Relaxed structures: Pt3Re on amorphous SiO2

The learned potential PET-MAD made the oxide and the electrode by melting and quenching. DFT then relaxed the atoms toward forces of 0.1 eV/Å.

A periodic stack of oxide and electrode (O68Pt61Re20Si34), relaxed in r2SCAN:
183
Lattice="10.5 0 0 0 10.5 0 0 0 26.3686" pbc="T T T"
Si 5.314 1.404 0.037
O 3.835 2.03 0.101
O 3.711 7.917 0.109
O 1.609 6.12 0.247
Si 2.093 7.681 0.211
O 5.093 10.3 0.231
O 8.202 3.711 0.313
O 6.406 8.061 0.381
O 8.781 9.394 0.493
Si 2.686 2.943 0.741
Si 4.955 8.758 0.717
O 6.371 1.892 1.157
Si 7.789 8.337 1.194
O 1.544 8.658 1.401
Si 7.724 2.714 1.518
O 8.637 6.963 1.526
O 1.679 2.074 1.656
O 3.445 4.047 1.656
O 8.893 1.657 1.968
O 4.762 8.685 2.335
O 7.358 8.843 2.671
O 7.306 3.616 2.796
Si 1.364 9.379 2.866
O 10.332 10.008 2.914
Si 8.836 6.619 3.084
Si 1.786 1.749 3.232
O 2.276 0.191 3.265
Si 9.528 0.898 3.272
Si 3.465 4.242 3.262
Si 5.913 9.068 3.409
O 2.687 5.636 3.538
O 9.844 5.381 3.582
O 5.902 0.127 3.718
O 4.971 4.394 3.816
O 0.266 1.84 3.873
O 2.741 2.895 3.888
O 7.426 6.392 3.873
O 1.917 8.231 3.879
Si 6.378 3.65 4.124
O 9.676 7.669 4.072
O 8.368 0.794 4.402
Si 2.459 6.874 4.556
O 6.06 2.252 4.796
O 5.747 8.38 4.828
Si 6.784 0.829 4.875
Si 10.185 6.339 4.913
O 7.234 4.306 5.324
Si 7.489 5.871 5.428
O 1.177 6.389 5.492
O 3.736 7.023 5.484
O 9.021 6.066 6.041
Si 5.1 7.665 6.146
Pt 0.416 2.022 6.306
O 6.303 6.491 6.312
O 6.587 0.246 6.355
Pt 2.033 4.565 7.011
Pt 9.88 4.164 7.524
Pt 9.204 0.299 7.771
Re 2.331 2.31 7.886
Pt 1.331 0.035 7.991
Re 6.682 0.295 8.296
Pt 4.843 8.518 8.259
Pt 7.567 2.889 8.415
Pt 6.564 5.678 8.547
Pt 4.042 0.572 8.579
Pt 4.56 3.421 8.636
Pt 3.776 5.978 8.686
Pt 2.264 8.313 8.717
Pt 7.429 8.335 8.699
Pt 10.035 8.313 8.715
Re 10.436 2.204 8.896
Pt 0.894 6.051 8.989
Re 2.142 3.966 9.682
Pt 9.189 4.944 9.886
Pt 5.853 1.853 10.257
Pt 8.471 10.298 10.29
Pt 2.026 1.325 10.402
Re 5.81 9.774 10.473
Re 6.731 4.372 10.631
Re 8.544 2.444 10.78
Pt 4.952 7.25 10.781
Re 3.307 9.43 10.807
Pt 0.61 9.526 10.788
Pt 7.676 6.929 10.927
Re 4.275 4.751 10.968
Pt 2.361 6.889 11.21
Re 10.23 7.049 11.161
Re 0.255 3.328 11.401
Pt 2.755 3.163 12.231
Pt 9.944 0.9 12.336
Pt 4.635 0.526 12.495
Pt 7.253 0.796 12.548
Pt 8.66 4.673 12.467
Pt 8.934 8.728 12.635
Pt 5.619 3.107 12.651
Re 2.059 0.089 12.773
Pt 6.02 5.763 12.81
Pt 6.295 8.518 12.797
Pt 0.819 5.416 12.914
Re 0.957 8.238 13.112
Pt 3.555 8.286 13.248
Pt 3.471 5.511 13.428
Pt 0.689 2.55 13.97
Pt 3.292 1.788 14.56
Pt 7.696 6.79 14.552
Pt 7.455 4.124 14.722
Pt 10.453 10.233 14.699
Re 6.011 1.615 14.782
Pt 8.6 1.744 14.84
Pt 7.806 9.567 14.923
Pt 5.07 9.707 14.902
Pt 4.798 3.942 15.099
Pt 10.055 4.75 15.098
Re 5.224 7.139 15.089
Re 9.947 7.761 15.102
Pt 1.937 6.852 15.225
Re 2.152 4.123 15.447
Pt 2.445 9.873 15.36
Pt 1.251 1.597 16.53
Re 8.237 5.694 16.788
Pt 3.899 5.796 16.774
Re 7.042 1.603 16.944
Pt 4.579 0.868 16.994
Pt 4.061 8.541 17.111
Pt 0.739 8.883 17.144
Pt 9.303 0.375 17.172
Re 0.083 6.407 17.155
Pt 9.005 3.306 17.256
Pt 3.473 3.141 17.375
Pt 6.341 3.981 17.406
Pt 6.665 9.674 17.414
Pt 6.21 6.937 17.585
Pt 0.995 4.121 17.686
Pt 8.702 8.057 17.676
Pt 2.204 6.942 18.378
O 3.212 9.992 20.154
O 3.258 2.326 20.315
O 4.573 4.825 20.292
O 4.905 7.614 20.419
O 7.787 0.685 20.458
O 9.849 9.366 20.688
O 5.737 2.55 20.894
Si 4.42 9.127 20.865
O 5.52 10.329 20.919
Si 2.844 0.891 20.965
Si 4.328 3.366 21.004
O 1.24 0.835 21.139
Si 6.427 1.142 21.236
Si 4.835 6.164 21.213
Si 8.513 10.051 21.372
Si 0.288 10.205 21.767
O 6.147 5.772 22.149
O 7.434 9.035 22.057
O 3.555 6.231 22.219
O 3.601 0.881 22.435
O 3.907 8.846 22.386
O 9.46 0.341 22.493
O 3.766 3.683 22.514
O 6.962 1.305 22.768
O 1.087 9.29 22.824
Si 3.49 5.068 23.352
Si 4.005 10.11 23.392
Si 6.804 8.93 23.572
Si 6.184 5.949 23.799
O 6.112 7.544 23.931
O 5.561 9.98 23.903
O 8.233 3.185 24.099
O 2.07 5.207 24.109
Si 7.337 1.847 24.237
O 4.79 5.277 24.342
O 8.16 9.036 24.442
Si 1.352 9.487 24.409
O 2.854 10.134 24.548
O 7.469 5.481 24.687
O 5.91 1.978 25.005
O 0.083 10.25 25.083
O 8.232 0.94 25.242
Si 8.533 4.342 25.202
O 10.076 4.906 25.199
O 1.433 8.079 25.159
Si 8.998 10.04 25.386
Si 1.195 5.003 25.474
O 1.72 3.578 26.006

A periodic stack of oxide and electrode (O68Pt61Re20Si34), relaxed in r2SCAN:
183
Lattice="10.5 0 0 0 10.5 0 0 0 27.4305" pbc="T T T"
O 4.325 0.803 0.035
O 3.403 4.361 0.546
O 5.956 9.347 0.801
Si 7.353 8.563 0.926
O 0.24 8.355 0.98
Si 1.202 7.072 1.214
O 8.515 9.658 1.163
Si 4.925 10.494 1.272
O 0.335 5.725 1.503
O 0.234 0.421 1.816
O 2.373 2.144 1.826
Si 9.969 9.501 1.847
O 3.662 9.685 1.894
Si 3.152 3.587 1.971
O 7.229 7.462 2.143
O 5.669 1.101 2.193
O 0.06 3.105 2.378
Si 0.935 1.716 2.501
O 2.121 7.559 2.473
Si 0.576 4.624 2.677
O 4.522 3.348 2.787
O 4.657 7.367 2.817
O 2.188 4.522 2.884
Si 3.415 8.425 2.878
Si 6.136 7.779 3.295
Si 5.293 2.07 3.427
O 9.659 8.985 3.36
O 6.217 9.418 3.588
O 10.412 5.313 3.943
O 1.189 1.232 4.034
O 6.589 2.656 4.224
O 3.318 9.103 4.346
O 4.35 1.206 4.424
O 9.299 2.765 4.901
O 7.931 4.963 4.867
O 6.406 7.471 4.896
Si 9.437 8.867 4.949
Si 7.781 3.322 5.075
Si 9.418 5.592 5.154
Si 6.487 9.116 5.195
Si 3.879 10.368 5.218
O 9.436 7.244 5.324
Si 1.055 0.664 5.546
O 8.034 9.483 5.535
O 0.176 9.738 5.587
O 5.252 9.821 5.988
O 2.565 0.305 6.079
O 10.072 4.715 6.417
O 0.359 1.752 6.509
Si 9.68 2.95 6.611
O 7.882 2.973 6.699
Pt 0.626 7.735 6.998
Pt 2.7 5.926 7.191
Re 0.355 5.592 8.382
Pt 2.089 3.39 8.619
Pt 7.043 3.134 8.797
Pt 4.574 4.677 8.784
Pt 4.367 7.55 8.834
Pt 9.886 3.194 9.011
Pt 8.384 5.559 8.996
Pt 7.061 7.836 8.969
Pt 4.479 2.035 9.088
Re 1.873 8.087 9.071
Pt 5.983 10.359 9.196
Pt 9.727 7.988 9.321
Pt 9.448 0.265 9.51
Re 2.47 5.764 9.708
Pt 3.351 10.088 9.759
Re 1.324 1.366 10.141
Pt 6.169 5.995 10.615
Re 0.872 9.488 10.842
Pt 7.356 1.447 10.925
Re 5.645 3.416 10.895
Re 7.678 9.328 10.926
Pt 0.026 5.71 11.024
Re 5.27 8.519 10.995
Pt 8.239 4.107 11.203
Pt 1.598 3.647 11.289
Re 9.867 2.028 11.465
Pt 3.593 1.788 11.682
Pt 2.287 7.318 11.698
Pt 3.829 5.048 11.883
Pt 9.539 7.926 11.98
Re 7.01 7.54 12.735
Pt 3.485 9.598 12.651
Pt 6.155 10.195 12.887
Pt 8.819 0.175 12.955
Pt 1.147 0.894 12.955
Re 4.606 7.153 13.023
Pt 6.26 5.024 13.192
Pt 5.681 2.395 13.356
Pt 8.259 2.908 13.514
Pt 8.897 5.588 13.514
Pt 1.034 8.83 13.53
Pt 0.404 3.455 13.653
Pt 3.075 3.466 13.773
Pt 1.048 6.084 13.796
Re 3.561 1.061 14.295
Pt 8.747 8.228 14.517
Pt 7.297 0.857 15.135
Pt 6.351 7.13 15.241
Pt 3.234 7.322 15.181
Pt 4.993 9.514 15.252
Pt 10.153 10.415 15.402
Re 1.49 1.808 15.533
Pt 5.041 4.425 15.494
Re 2.304 9.834 15.684
Pt 9.408 2.566 15.772
Pt 2.284 4.696 15.88
Re 7.687 4.846 15.851
Re 10.197 5.088 15.944
Pt 0.524 7.712 15.882
Pt 5.039 1.728 16.245
Re 7.365 9.281 16.529
Re 8.645 7.051 16.862
Re 4.204 6.11 17.254
Pt 7.29 2.722 17.411
Re 1.136 0.434 17.613
Pt 2.888 2.514 17.606
Pt 8.999 0.618 17.849
Pt 5.195 8.338 17.795
Pt 3.647 0.014 17.903
Pt 0.328 2.952 17.908
Pt 2.522 8.056 17.891
Pt 5.068 3.846 18.125
Pt 6.573 6.053 18.088
Pt 8.81 4.653 18.21
Pt 0.431 6.216 18.173
Pt 10.354 8.795 18.233
Pt 6.316 0.33 18.314
Pt 2.622 4.966 18.641
Pt 7.787 8.579 18.861
O 0.908 3.578 20.156
O 5.659 1.359 21.106
O 3.156 2.545 21.085
O 6.77 6.16 21.11
O 9.245 4.714 21.25
O 1.008 1.009 21.271
Si 1.57 2.521 21.285
O 0.797 8.735 21.348
Si 0.354 4.596 21.378
O 5.324 4.011 21.617
Si 4.65 2.566 21.656
O 0.954 6.069 21.722
Si 8.225 5.852 21.831
O 9.115 7.195 21.957
Si 0.221 7.45 22.169
Si 0.934 10.154 22.162
Si 5.984 5.304 22.308
O 0.997 3.527 22.461
Si 5.659 0.698 22.622
O 4.923 9.763 22.76
O 7.434 5.142 23.11
O 2.286 10.069 23.051
O 10.071 10.174 23.073
O 4.634 1.9 23.162
O 4.856 5.95 23.239
O 7.042 0.767 23.453
O 0.384 7.84 23.766
Si 3.638 9.539 23.757
O 3.529 7.98 24.165
Si 9.943 9.081 24.297
O 8.503 8.381 24.529
O 0.679 2.01 24.563
Si 4.563 6.803 24.587
O 5.974 7.487 25.012
Si 7.125 0.9 25.086
O 3.935 10.386 25.087
O 8.6 1.458 25.499
Si 7.225 8.363 25.526
Si 10.207 1.166 25.62
O 5.842 1.761 25.596
O 10.372 10.023 25.569
O 3.129 2.278 25.739
O 3.911 5.821 25.712
O 6.858 9.927 25.697
Si 1.569 2.694 25.803
Si 4.325 1.209 25.926
O 1.659 4.311 26.029
Si 2.777 5.279 26.764
O 0.536 1.897 26.868
O 7.636 7.774 26.976
O 2.11 6.647 27.361

A periodic stack of oxide and electrode (O68Pt61Re20Si34), relaxed in r2SCAN:
183
Lattice="10.5 0 0 0 10.5 0 0 0 27.6582" pbc="T T T"
O 0.923 1.79 0.139
Si 3.217 5.086 0.116
Si 1.722 9.241 0.296
O 1.664 5.198 0.613
Si 0.531 6.365 0.605
O 1.237 7.798 0.779
O 4.071 4.243 1.226
O 6.602 8.175 1.185
Si 4.169 2.608 1.294
Si 1.398 1.328 1.625
O 1.716 10.24 1.562
O 9.924 6.284 1.78
O 2.766 2.118 1.958
O 5.377 1.944 2.123
O 7.242 10.492 2.364
Si 7.048 8.87 2.572
O 0.188 1.561 2.688
O 8.491 8.214 3.04
Si 6.458 1.234 3.079
Si 9.569 6.987 3.195
O 5.748 8.664 3.574
O 7.375 2.447 3.66
O 0.535 7.25 3.927
O 3.395 10.336 4.024
O 10.415 3.714 4.131
O 8.832 5.87 4.108
Si 0.044 2.098 4.212
O 5.821 0.528 4.407
Si 4.86 9.702 4.48
O 4.792 3.914 4.555
O 2.679 5.582 4.825
O 1.459 1.699 4.87
Si 9.631 4.814 5.021
O 9.232 1.624 5.119
Si 2.696 0.744 5.223
Si 7.852 2.562 5.214
Si 1.404 6.558 5.154
Si 4.111 5.13 5.495
Si 4.875 2.883 5.844
O 8.463 3.98 5.82
O 3.911 1.609 5.853
O 0.259 5.609 5.89
O 4.462 9.061 5.935
O 5.062 6.299 5.979
O 6.463 2.461 6.108
O 2.038 7.706 6.062
O 2.153 10.234 6.343
Si 2.974 8.866 6.73
O 4.051 4.004 6.777
Pt 6.485 6.12 7.492
Pt 8.946 6.668 8.231
Pt 8.361 9.571 8.385
Re 8.043 4.219 8.459
Pt 5.58 9.229 8.484
Pt 0.127 4.34 8.73
Pt 9.097 1.725 8.864
Pt 6.487 1.246 8.974
Pt 3.056 8.663 8.974
Pt 1.185 1.859 9.103
Pt 5.572 3.926 9.111
Pt 0.472 9.685 9.063
Pt 0.908 7.014 9.182
Pt 3.825 1.597 9.276
Pt 2.912 4.223 9.265
Re 6.976 7.486 9.632
Pt 4.532 6.422 9.873
Re 9.279 8.173 10.398
Re 7.567 3 10.555
Re 7.102 9.859 10.648
Pt 8.596 5.468 10.68
Re 2.079 0.197 10.789
Re 10.294 3.036 11.038
Re 0.955 5.285 11.029
Pt 4.449 9.912 10.955
Re 2.465 2.734 11.398
Pt 2.543 7.652 11.418
Pt 5.3 2.174 11.488
Pt 6.041 4.944 11.726
Re 3.246 5.172 11.77
Pt 5.902 7.774 11.949
Pt 0.424 9.212 12.041
Pt 8.433 1.143 12.348
Pt 10.025 6.658 12.61
Pt 0.686 1.246 12.691
Pt 8.293 8.838 12.792
Pt 8.348 3.878 12.889
Pt 3.515 0.845 13.081
Re 6.079 10.347 13.066
Pt 1.089 3.932 13.39
Re 7.554 6.319 13.373
Pt 4.053 3.499 13.507
Pt 3.948 8.664 13.584
Pt 6.484 2.339 13.948
Pt 4.667 6.144 13.905
Pt 1.292 7.873 14.123
Pt 10.079 10.113 14.602
Pt 9.604 2.301 14.856
Pt 6.459 8.376 14.874
Re 7.655 0.296 14.982
Pt 9.484 4.926 15.079
Pt 9.179 7.582 15.139
Pt 2.373 10.091 15.226
Pt 2.497 2.223 15.301
Pt 4.954 0.664 15.483
Pt 2.872 4.915 15.567
Pt 5.435 3.962 15.794
Re 7.11 5.885 15.771
Re 3.129 7.561 15.808
Pt 0.864 6.418 16.299
Re 0.8 3.647 16.45
Pt 7.528 2.367 16.575
Re 0.491 0.863 16.675
Pt 5.004 6.456 17.084
Pt 4.439 9.152 17.359
Pt 9.481 9.212 17.366
Pt 6.943 10.383 17.373
Re 2.877 0.997 17.504
Re 9 6.097 17.496
Pt 7.165 7.851 17.563
Pt 1.714 9.16 17.651
Pt 5.293 1.974 17.962
Pt 6.806 4.544 18.059
Pt 9.326 3.773 18.241
Pt 3.98 4.402 18.285
Pt 2.825 6.919 18.441
Pt 9.058 1.115 18.619
Re 0.993 2.231 18.649
Pt 1.294 4.803 18.638
Pt 0.117 7.302 18.892
Pt 3.335 2.296 19.668
O 7.182 1.711 20.03
Si 9.985 0.772 20.669
O 0.373 2.223 20.858
O 0.568 10.085 21.027
O 0.825 7.361 21.308
Si 7.228 1.123 21.507
O 1.365 4.655 21.504
O 6.327 10.242 21.673
O 8.826 0.768 21.803
Si 0.657 3.278 22.053
Si 0.612 8.836 22.051
Si 1.373 6.113 22.24
O 2.85 6.537 22.74
O 9.661 8.764 22.719
O 6.754 2.028 22.832
O 9.828 3.724 22.894
O 4.533 8.56 22.866
Si 5.842 9.495 23.024
O 1.622 2.483 23.083
O 1.875 8.936 23.08
O 0.381 6.004 23.521
Si 3.154 7.974 23.46
O 7.09 8.568 23.533
Si 8.639 8.833 23.948
O 5.44 0.16 24.1
Si 10.144 4.705 24.174
Si 6.096 1.651 24.269
Si 1.369 2.462 24.688
O 8.716 10.276 24.655
O 5.066 2.786 24.808
O 8.854 5.168 25.025
O 9.15 7.754 25.009
O 0.737 3.913 25.085
O 3.221 7.739 25.061
O 0.332 1.343 25.176
O 2.717 2.041 25.418
O 7.076 1.519 25.559
Si 8.033 0.318 26.02
Si 3.981 2.83 26.005
Si 8.939 6.502 25.971
O 3.47 4.328 26.356
O 5.443 8.088 26.381
Si 3.873 7.867 26.537
Si 0.165 0.858 26.707
O 7.434 9.553 26.805
O 0.702 9.835 26.841
O 10.259 6.286 26.859
O 7.652 6.817 26.886
O 9.1 0.946 27.045
Si 6.793 8.153 27.242
O 3.197 9.119 27.309
O 4.394 2.12 27.408
O 3.712 6.586 27.507

A periodic stack of oxide and electrode (O68Pt61Re20Si34), relaxed in r2SCAN:
183
Lattice="10.5 0 0 0 10.5 0 0 0 26.7198" pbc="T T T"
Si 2.305 2.272 0.02
O 4.296 8.715 0.017
Si 8.308 4.069 0.156
O 7.015 5.028 0.206
O 0.902 2.743 0.691
Si 5.52 5.416 0.678
O 9.634 4.762 0.768
O 9.124 8.942 0.923
O 8.073 2.745 1.048
O 3.473 2.243 1.098
O 1.657 5.184 1.321
Si 0.45 4.109 1.436
O 5.477 6.837 1.459
Si 4.368 8.016 1.49
O 4.981 4.3 1.702
O 2.933 7.414 1.915
O 5.866 1.826 1.996
Si 4.577 2.8 2.117
O 0.31 7.269 2.187
Si 10.011 8.667 2.238
Si 1.713 6.467 2.316
Si 7.356 2.285 2.412
O 0.622 9.819 2.456
O 4.751 9.131 2.576
O 0.209 3.865 3.033
O 8.28 1.151 3.117
O 1.985 1.292 3.396
O 7.162 3.482 3.522
O 8.981 8.771 3.481
O 4.029 2.843 3.641
O 8.325 6.213 3.715
Si 1.099 0.017 3.823
O 1.824 5.815 3.811
Si 5.282 9.255 4.089
O 5.739 0.298 4.289
Si 0.951 4.533 4.329
Si 8.033 7.746 4.266
O 6.515 8.226 4.289
Si 2.817 2.177 4.477
Si 8.909 1.105 4.626
O 10.367 0.55 4.696
O 1.833 9.545 4.869
O 1.882 3.406 5.038
Si 7.457 3.358 5.117
O 8.892 2.61 5.227
Si 8.825 5.784 5.241
O 4.188 8.989 5.232
O 10.305 5.136 5.334
O 7.93 0.263 5.617
O 3.292 1.109 5.609
Si 6.381 0.77 5.693
O 6.333 2.4 5.812
O 7.663 4.791 5.829
O 8.618 7.332 5.772
Si 3.036 9.963 5.922
O 5.678 10.452 6.865
Pt 0.418 6.078 8.082
Pt 2.891 7.125 8.137
Pt 0.323 9.746 8.202
Pt 2.908 9.725 8.193
Pt 5.095 3.28 8.401
Pt 8.162 5.907 8.383
Pt 8.175 9.778 8.359
Re 5.515 9.763 8.6
Pt 2.769 4.579 8.704
Pt 0.424 3.552 9.193
Pt 5.192 5.784 9.239
Pt 9.527 1.364 9.274
Re 9.522 7.904 9.279
Pt 6.818 1.321 9.511
Pt 8.108 3.55 9.624
Pt 6.848 7.895 9.579
Pt 1.593 1.17 9.651
Pt 4.213 1.15 9.652
Pt 4.217 8.113 10.2
Re 1.681 6.622 10.333
Re 9.804 5.611 10.449
Re 5.526 3.338 10.839
Pt 7.154 5.583 11.045
Pt 0.578 9.117 10.962
Re 3.515 4.902 11.173
Pt 8.543 10.4 11.23
Pt 5.806 10.008 11.274
Pt 2.994 2.447 11.609
Re 9.637 2.904 11.625
Pt 3.029 10.03 11.622
Re 8.757 7.769 11.736
Pt 1.161 4.555 12.015
Pt 0.796 1.03 12.307
Re 0.591 7.075 12.565
Pt 6.133 7.542 12.623
Pt 7.327 3.28 12.686
Pt 3.4 7.154 12.662
Re 5.311 5.135 12.78
Pt 5.301 1.618 12.904
Pt 9.106 5.288 13.055
Re 9.879 9.438 13.421
Re 9.023 1.469 13.538
Pt 7.246 9.922 13.465
Re 4.603 9.441 13.706
Pt 3.104 3.924 13.91
Re 1.959 8.999 13.956
Pt 3.042 1.025 14.094
Pt 0.328 3.475 14.372
Pt 8.288 7.43 14.424
Pt 1.746 6.148 14.688
Pt 5.603 3.588 14.777
Pt 0.598 0.702 15.081
Pt 6.089 6.141 15.108
Pt 8.295 3.439 15.229
Pt 6.596 1.192 15.333
Re 3.854 7.745 15.359
Re 9.777 5.602 15.64
Pt 0.071 8.073 15.561
Pt 6.308 8.763 15.822
Pt 8.761 10.032 15.801
Pt 2.245 2.638 16.078
Re 4.286 10.37 16.131
Pt 3.771 5.003 16.555
Re 2.143 9.149 16.636
Pt 4.694 2.383 16.999
Pt 1.198 4.748 17.168
Pt 7.825 6.902 17.269
Pt 8.402 1.719 17.446
Pt 6.278 4.611 17.358
Re 0.005 0.314 17.539
Re 5.179 7.034 17.455
Pt 8.967 4.434 17.695
Pt 6.107 0.33 17.895
Pt 2.509 0.853 18.028
Pt 10.381 6.824 18.005
Pt 2.564 6.938 17.964
Pt 0.311 2.555 18.252
Pt 9.081 9.029 18.52
Pt 4.017 9.154 18.554
Pt 6.576 8.535 18.96
Pt 1.181 9.083 18.984
O 5.848 4.047 19.703
O 3.492 2.328 20.616
O 8.387 3.202 20.663
Si 4.617 3.561 20.748
O 0.717 3.434 20.85
Si 6.997 4.019 20.941
O 3.352 4.612 21.029
Si 2.308 3.333 21.279
O 10.074 1.119 21.384
Si 9.8 2.727 21.378
O 7.37 5.524 21.413
O 9.492 7.11 21.537
O 0.957 9.238 21.455
O 5.808 3.365 21.906
Si 0.023 8.113 22.263
Si 0.208 10.486 22.326
Si 8.251 6.46 22.389
O 2.184 2.95 22.848
O 9.491 3.081 22.922
O 9.693 9.364 22.977
O 7.435 7.688 23.059
O 0.89 7.243 23.313
O 1.06 0.609 23.558
O 8.861 5.561 23.584
O 3.139 5.071 23.854
Si 9.523 4.18 24.096
Si 2.098 3.879 24.157
O 5.685 9.438 24.318
O 0.584 4.39 24.444
O 4.027 7.426 24.389
Si 7.052 8.495 24.404
Si 1.134 7.603 24.886
O 1.886 9.036 24.928
Si 1.265 0.011 25.07
Si 3.466 6.076 25.055
O 8.151 9.352 25.169
O 8.659 3.656 25.348
Si 4.961 8.351 25.313
O 2.661 3.248 25.513
O 6.366 7.49 25.512
O 10.203 7.759 25.612
O 2.022 6.519 25.671
O 10.351 10.424 25.837
O 2.231 0.835 26.029
Si 9.439 9.118 26.076
O 4.467 5.489 26.162

A periodic stack of oxide and electrode (O68Pt61Re20Si34), relaxed in r2SCAN:
183
Lattice="10.5 0 0 0 10.5 0 0 0 27.387" pbc="T T T"
Si 1.13 5.744 0.126
O 1.74 1.465 0.343
Si 0.8 2.808 0.488
O 5.048 7.729 0.63
O 7.928 9.199 0.616
O 1.346 4.285 0.813
O 1.287 9.392 0.829
O 0.685 6.842 1.242
Si 6.014 4.798 1.4
O 4.522 5.407 1.606
O 7.239 5.925 1.566
O 10.18 2.579 1.655
Si 4.384 7.012 1.917
Si 1.407 8.156 1.88
Si 7.935 9.626 2.142
O 6.629 0.123 2.216
O 2.921 7.66 2.158
O 9.367 10.319 2.482
O 6.572 3.997 2.743
O 9.214 4.683 3.029
Si 7.688 5.222 3.002
Si 10 3.277 3.111
O 7.681 8.46 3.242
O 5.217 7.229 3.261
O 0.733 8.7 3.273
Si 5.958 0.32 3.643
Si 0.008 10.121 3.63
O 1.187 0.775 3.736
O 4.645 1.24 3.795
O 0.987 3.4 3.798
O 9.164 2.308 4.104
Si 6.525 7.654 4.126
O 7.371 6.194 4.242
O 5.618 9.379 4.389
O 7.079 0.973 4.6
Si 1.417 2.107 4.687
O 9.694 10.345 5.053
O 2.875 2.283 5.335
Si 4.202 1.391 5.373
Si 9.439 1.428 5.449
O 6.161 7.726 5.803
O 0.391 1.973 5.963
O 4.03 10.397 5.971
Si 5.284 9.221 6.146
Si 6.829 1.188 6.19
O 5.446 2.075 6.247
O 8.311 1.716 6.603
O 6.564 10.174 6.744
Pt 2.691 6.652 7.34
Pt 6.565 6.248 7.351
Pt 8.778 4.435 8.019
Pt 3.869 4.014 8.155
Pt 0.144 6.472 8.187
Pt 4.125 8.724 8.173
Pt 0.871 3.734 8.33
Pt 9.272 8.804 8.288
Pt 1.47 8.747 8.823
Pt 1.237 1.015 8.926
Re 4.616 6.435 9.028
Pt 6.569 9.586 9.032
Pt 6.308 4.531 9.27
Re 8.194 6.598 9.338
Pt 3.785 0.636 9.459
Pt 6.218 1.727 9.568
Re 2.273 5.496 9.626
Pt 8.804 0.641 9.873
Re 2.627 2.979 10.192
Pt 8.274 3.164 10.317
Re 10.123 5.067 10.263
Re 8.764 8.636 10.71
Re 0.25 2.529 10.78
Pt 6.149 7.515 10.796
Pt 3.197 7.679 10.887
Pt 0.489 10.042 10.916
Pt 4.345 4.807 11.124
Re 0.551 7.263 11.153
Re 5.489 10.236 11.212
Pt 4.607 2.192 11.886
Re 7.262 1.334 11.981
Pt 1.593 4.645 12.04
Pt 8.41 6.379 11.991
Pt 2.939 10.2 12.018
Pt 6.738 4.167 12.22
Pt 9.445 3.834 12.73
Pt 9.87 1.16 12.836
Pt 2.003 2.064 12.769
Pt 7.324 9.215 12.758
Pt 4.672 8.421 13.037
Pt 10.004 8.874 13.05
Re 1.981 8.04 13.365
Pt 3.742 5.509 13.506
Pt 0.075 6.224 13.625
Pt 6.23 6.426 13.617
Pt 5.463 0.487 13.88
Re 5.289 3.281 14.154
Re 1.48 10.376 14.281
Pt 7.828 1.962 14.473
Pt 0.971 3.838 14.698
Pt 7.657 4.55 14.833
Pt 8.357 7.159 15.04
Pt 8.569 9.867 15.071
Pt 3.388 1.553 15.165
Re 6.264 8.703 15.207
Re 2.018 6.215 15.319
Pt 3.656 9.322 15.378
Pt 10.301 1.458 15.572
Pt 0.372 8.347 15.612
Re 3.47 4.1 15.699
Pt 4.574 6.626 15.82
Pt 6.02 2.475 16.445
Pt 10.183 5.532 16.417
Re 1.637 10.447 16.848
Re 7.955 0.887 16.949
Pt 1.662 2.585 17.044
Pt 8.718 3.33 16.991
Re 5.663 10.185 17.096
Pt 6.6 5.188 17.215
Pt 2.304 7.862 17.409
Re 6.242 7.779 17.594
Pt 2.019 5.139 17.742
Pt 8.624 7.123 17.752
Pt 3.657 0.926 18.1
Pt 4.259 3.611 18.088
Pt 10.475 8.976 18.202
Pt 10.057 1.106 18.275
Pt 4.374 6.265 18.454
Pt 7.907 9.54 18.645
Pt 4.298 8.91 18.837
Pt 6.27 1.419 18.903
O 9.203 3.916 20.055
O 1.12 5.244 20.383
O 1.149 2.512 20.477
Si 0.252 3.862 20.673
O 2.342 0.105 21.441
O 2.385 7.74 21.451
Si 8.615 4.266 21.59
Si 1.809 6.171 21.602
Si 1.443 1.468 21.721
O 8.504 5.878 21.707
O 9.453 8.312 21.765
O 10.451 0.746 21.925
O 2.945 5.119 22.132
O 7.291 3.543 22.171
O 10.094 3.83 22.218
Si 2.244 9.182 22.287
Si 9.928 9.755 22.433
Si 9.518 6.854 22.525
O 0.562 6.37 22.59
O 2.226 2.515 22.794
O 4.741 3.298 23.018
Si 3.196 3.838 23.134
O 0.819 9.222 23.105
O 8.536 10.071 23.174
Si 6.307 3.021 23.386
O 3.298 9.367 23.502
O 6.649 1.434 23.632
O 9.08 6.672 24.07
Si 7.931 0.624 24.215
O 9.142 1.668 24.544
O 2.966 4.595 24.594
O 6.641 3.784 24.762
O 2.42 7.352 24.783
Si 2.872 8.926 25.012
Si 3.15 6.01 25.398
O 4.719 6.378 25.619
O 7.666 10.296 25.588
Si 9.245 6.438 25.659
O 1.832 9.958 25.749
O 4.198 8.952 25.924
O 6.663 7.992 25.99
Si 9.462 1.897 26.108
Si 7.289 3.974 26.229
O 8.148 5.345 26.154
O 0.133 5.832 26.243
O 9.182 7.976 26.194
O 0.143 2.954 26.39
Si 5.152 7.74 26.41
Si 7.894 8.921 26.437
O 8.121 2.635 26.678
O 10.069 0.489 26.75
O 2.603 6.002 26.919
Si 1.13 0.056 27.104
O 6.117 4.093 27.346
